Relaxed structures: SrCaZnAs2

In SrCaZnAs2, a fraction x of the As atoms was replaced by Bi. Every composition used one cell of 10 atoms with 4 of these sites, and the atoms and the lattice relaxed.

SrCaZnAs2 (Cmc21), relaxed in BEEF-vdW (VASP):
{"group": "Cmc2_1", "cell": {"a": 4.327, "b": 16.876, "c": 7.121}, "sites": [["As", "4a", 0, 0.1653, 0.4425], ["As", "4a", 0, 0.4394, 0.4747], ["Ca", "4a", 0, 0.0251, 0.6849], ["Sr", "4a", 0, 0.2016, 0.0017], ["Zn", "4a", 0, 0.407, 0.8446]]}

SrCaZnAs2 (Cmc21), relaxed in r2SCAN+D3(BJ)-ATM (our DFT code):
{"group": "Cmc2_1", "cell": {"a": 4.258, "b": 16.563, "c": 6.986}, "sites": [["As", "4a", 0, 0.1641, 0.4397], ["As", "4a", 0, 0.44, 0.4775], ["Ca", "4a", 0, 0.0251, 0.6885], ["Sr", "4a", 0, 0.2023, 0.9967], ["Zn", "4a", 0, 0.408, 0.8459]]}

SrCaZnAs2 (Cmc21), relaxed in HISS (our DFT code):
{"group": "Cmc2_1", "cell": {"a": 4.268, "b": 16.614, "c": 7.094}, "sites": [["As", "4a", 0, 0.1638, 0.4356], ["As", "4a", 0, 0.4405, 0.4786], ["Ca", "4a", 0, 0.0264, 0.688], ["Sr", "4a", 0, 0.2024, 0.0017], ["Zn", "4a", 0, 0.4081, 0.8444]]}

Sr2Ca2Zn2BiAs3 (Cm), relaxed in PBEsol (our DFT code):
{"group": "Cm", "cell": {"a": 17.059, "b": 4.342, "c": 6.941, "beta": 90.53}, "sites": [["As", "2a", 0.0595, 0.5, 0.0236], ["As", "2a", 0.1627, 0, 0.5588], ["As", "2a", 0.4429, 0, 0.5217], ["Bi", "2a", 0.3319, 0.5, 0.0417], ["Ca", "2a", 0.0231, 0, 0.3134], ["Ca", "2a", 0.4832, 0.5, 0.8032], ["Sr", "2a", 0.1905, 0, 0.0117], ["Sr", "2a", 0.2982, 0.5, 0.5235], ["Zn", "2a", 0.0929, 0.5, 0.6495], ["Zn", "2a", 0.4152, 0, 0.1562]]}

Sr2Ca2Zn2BiAs3 (Cm), relaxed in BEEF-vdW (VASP):
{"group": "Cm", "cell": {"a": 17.546, "b": 4.428, "c": 7.114, "beta": 90.51}, "sites": [["As", "2a", 0.0596, 0.5, 0.0252], ["As", "2a", 0.1634, 0, 0.5552], ["As", "2a", 0.4428, 0, 0.5232], ["Bi", "2a", 0.331, 0.5, 0.0382], ["Ca", "2a", 0.0234, 0, 0.3164], ["Ca", "2a", 0.483, 0.5, 0.8056], ["Sr", "2a", 0.189, 0, 0.0084], ["Sr", "2a", 0.2995, 0.5, 0.5209], ["Zn", "2a", 0.0948, 0.5, 0.6517], ["Zn", "2a", 0.4135, 0, 0.1584]]}

Sr2Ca2Zn2BiAs3 (Cm), relaxed in r2SCAN+D3(BJ)-ATM (our DFT code):
{"group": "Cm", "cell": {"a": 17.157, "b": 4.357, "c": 6.98, "beta": 90.45}, "sites": [["As", "2a", 0.0568, 0.5, 0.4793], ["As", "2a", 0.3377, 0.5, 0.4415], ["As", "2a", 0.4409, 0, 0.9775], ["Bi", "2a", 0.1679, 0, 0.9574], ["Ca", "2a", 0.0172, 0, 0.1975], ["Ca", "2a", 0.4765, 0.5, 0.6874], ["Sr", "2a", 0.2015, 0, 0.4756], ["Sr", "2a", 0.3094, 0.5, 0.987], ["Zn", "2a", 0.0851, 0.5, 0.8431], ["Zn", "2a", 0.407, 0, 0.3504]]}

Sr2Ca2Zn2BiAs3 (Cm), relaxed in HISS (our DFT code):
{"group": "Cm", "cell": {"a": 17.246, "b": 4.372, "c": 7.056, "beta": 90.51}, "sites": [["As", "2a", 0.0587, 0.5, 0.0211], ["As", "2a", 0.1618, 0, 0.562], ["As", "2a", 0.4439, 0, 0.5189], ["Bi", "2a", 0.3323, 0.5, 0.0451], ["Ca", "2a", 0.0246, 0, 0.3126], ["Ca", "2a", 0.4819, 0.5, 0.8025], ["Sr", "2a", 0.1907, 0, 0.0091], ["Sr", "2a", 0.2987, 0.5, 0.5237], ["Zn", "2a", 0.0931, 0.5, 0.6509], ["Zn", "2a", 0.4143, 0, 0.1573]]}

SrCaZnBiAs (Cmc21), relaxed in PBEsol (our DFT code):
{"group": "Cmc2_1", "cell": {"a": 4.427, "b": 17.555, "c": 6.98}, "sites": [["As", "4a", 0, 0.4433, 0.4778], ["Bi", "4a", 0, 0.1671, 0.4581], ["Ca", "4a", 0, 0.0161, 0.6942], ["Sr", "4a", 0, 0.1897, 0.9722], ["Zn", "4a", 0, 0.4139, 0.8461]]}

SrCaZnBiAs (Cmc21), relaxed in BEEF-vdW (VASP):
{"group": "Cmc2_1", "cell": {"a": 4.517, "b": 18.091, "c": 7.165}, "sites": [["As", "4a", 0, 0.4431, 0.4767], ["Bi", "4a", 0, 0.1677, 0.4617], ["Ca", "4a", 0, 0.016, 0.6919], ["Sr", "4a", 0, 0.1878, 0.9745], ["Zn", "4a", 0, 0.4118, 0.8436]]}

SrCaZnBiAs (Cmc21), relaxed in r2SCAN+D3(BJ)-ATM (our DFT code):
{"group": "Cmc2_1", "cell": {"a": 4.444, "b": 17.643, "c": 7.024}, "sites": [["As", "4a", 0, 0.4435, 0.4791], ["Bi", "4a", 0, 0.1667, 0.4573], ["Ca", "4a", 0, 0.0165, 0.695], ["Sr", "4a", 0, 0.19, 0.9714], ["Zn", "4a", 0, 0.4137, 0.8456]]}

SrCaZnBiAs (Cmc21), relaxed in HISS (our DFT code):
{"group": "Cmc2_1", "cell": {"a": 4.463, "b": 17.75, "c": 7.08}, "sites": [["As", "4a", 0, 0.444, 0.4811], ["Bi", "4a", 0, 0.1663, 0.4552], ["Ca", "4a", 0, 0.0171, 0.6955], ["Sr", "4a", 0, 0.19, 0.9712], ["Zn", "4a", 0, 0.413, 0.8454]]}

Sr2Ca2Zn2Bi3As (Cm), relaxed in PBEsol (our DFT code):
{"group": "Cm", "cell": {"a": 17.673, "b": 4.558, "c": 7.128, "beta": 90.36}, "sites": [["As", "2a", 0.0596, 0.5, 0.9752], ["Bi", "2a", 0.1643, 0, 0.454], ["Bi", "2a", 0.3342, 0.5, 0.9602], ["Bi", "2a", 0.4365, 0, 0.4709], ["Ca", "2a", 0.0173, 0, 0.7024], ["Ca", "2a", 0.4884, 0.5, 0.1871], ["Sr", "2a", 0.1936, 0, 0.9745], ["Sr", "2a", 0.3004, 0.5, 0.4715], ["Zn", "2a", 0.0903, 0.5, 0.3328], ["Zn", "2a", 0.4153, 0, 0.8681]]}

Sr2Ca2Zn2Bi3As (Cm), relaxed in BEEF-vdW (VASP):
{"group": "Cm", "cell": {"a": 18.221, "b": 4.658, "c": 7.332, "beta": 90.42}, "sites": [["As", "2a", 0.0599, 0.5, 0.9741], ["Bi", "2a", 0.1648, 0, 0.4577], ["Bi", "2a", 0.3334, 0.5, 0.9637], ["Bi", "2a", 0.4369, 0, 0.4693], ["Ca", "2a", 0.0176, 0, 0.7004], ["Ca", "2a", 0.4882, 0.5, 0.1851], ["Sr", "2a", 0.192, 0, 0.9781], ["Sr", "2a", 0.3017, 0.5, 0.4743], ["Zn", "2a", 0.0921, 0.5, 0.3295], ["Zn", "2a", 0.4133, 0, 0.8646]]}

Sr2Ca2Zn2Bi3As (Cm), relaxed in r2SCAN+D3(BJ)-ATM (our DFT code):
{"group": "Cm", "cell": {"a": 17.787, "b": 4.568, "c": 7.182, "beta": 90.37}, "sites": [["As", "2a", 0.0592, 0.5, 0.9769], ["Bi", "2a", 0.1642, 0, 0.4533], ["Bi", "2a", 0.3342, 0.5, 0.9597], ["Bi", "2a", 0.4372, 0, 0.4724], ["Ca", "2a", 0.0183, 0, 0.7027], ["Ca", "2a", 0.4874, 0.5, 0.1874], ["Sr", "2a", 0.1937, 0, 0.9744], ["Sr", "2a", 0.3006, 0.5, 0.4716], ["Zn", "2a", 0.0904, 0.5, 0.3323], ["Zn", "2a", 0.4148, 0, 0.8661]]}

Sr2Ca2Zn2Bi3As (Cm), relaxed in HISS (our DFT code):
{"group": "Cm", "cell": {"a": 17.905, "b": 4.58, "c": 7.256, "beta": 90.36}, "sites": [["As", "2a", 0.0583, 0.5, 0.979], ["Bi", "2a", 0.164, 0, 0.4504], ["Bi", "2a", 0.3344, 0.5, 0.9577], ["Bi", "2a", 0.438, 0, 0.4747], ["Ca", "2a", 0.0195, 0, 0.7026], ["Ca", "2a", 0.4862, 0.5, 0.1879], ["Sr", "2a", 0.1937, 0, 0.9759], ["Sr", "2a", 0.3013, 0.5, 0.4721], ["Zn", "2a", 0.091, 0.5, 0.3315], ["Zn", "2a", 0.4137, 0, 0.8652]]}

SrCaZnBi2 (Cmc21), relaxed in PBEsol (our DFT code):
{"group": "Cmc2_1", "cell": {"a": 4.698, "b": 17.751, "c": 7.25}, "sites": [["Bi", "4a", 0, 0.1635, 0.4574], ["Bi", "4a", 0, 0.4329, 0.4658], ["Ca", "4a", 0, 0.0124, 0.6936], ["Sr", "4a", 0, 0.2029, 0.9759], ["Zn", "4a", 0, 0.411, 0.8558]]}

SrCaZnBi2 (Cmc21), relaxed in BEEF-vdW (VASP):
{"group": "Cmc2_1", "cell": {"a": 4.805, "b": 18.316, "c": 7.482}, "sites": [["Bi", "4a", 0, 0.1643, 0.4609], ["Bi", "4a", 0, 0.4333, 0.4641], ["Ca", "4a", 0, 0.0131, 0.691], ["Sr", "4a", 0, 0.2017, 0.9817], ["Zn", "4a", 0, 0.409, 0.8507]]}

SrCaZnBi2 (Cmc21), relaxed in r2SCAN+D3(BJ)-ATM (our DFT code):
{"group": "Cmc2_1", "cell": {"a": 4.693, "b": 17.906, "c": 7.331}, "sites": [["Bi", "4a", 0, 0.1639, 0.4563], ["Bi", "4a", 0, 0.4341, 0.4682], ["Ca", "4a", 0, 0.0144, 0.693], ["Sr", "4a", 0, 0.2023, 0.9775], ["Zn", "4a", 0, 0.4105, 0.8533]]}

SrCaZnBi2 (Cmc21), relaxed in HISS (our DFT code):
{"group": "Cmc2_1", "cell": {"a": 4.69, "b": 18.037, "c": 7.445}, "sites": [["Bi", "4a", 0, 0.164, 0.4526], ["Bi", "4a", 0, 0.4355, 0.4707], ["Ca", "4a", 0, 0.0169, 0.6922], ["Sr", "4a", 0, 0.2015, 0.9826], ["Zn", "4a", 0, 0.4094, 0.8504]]}
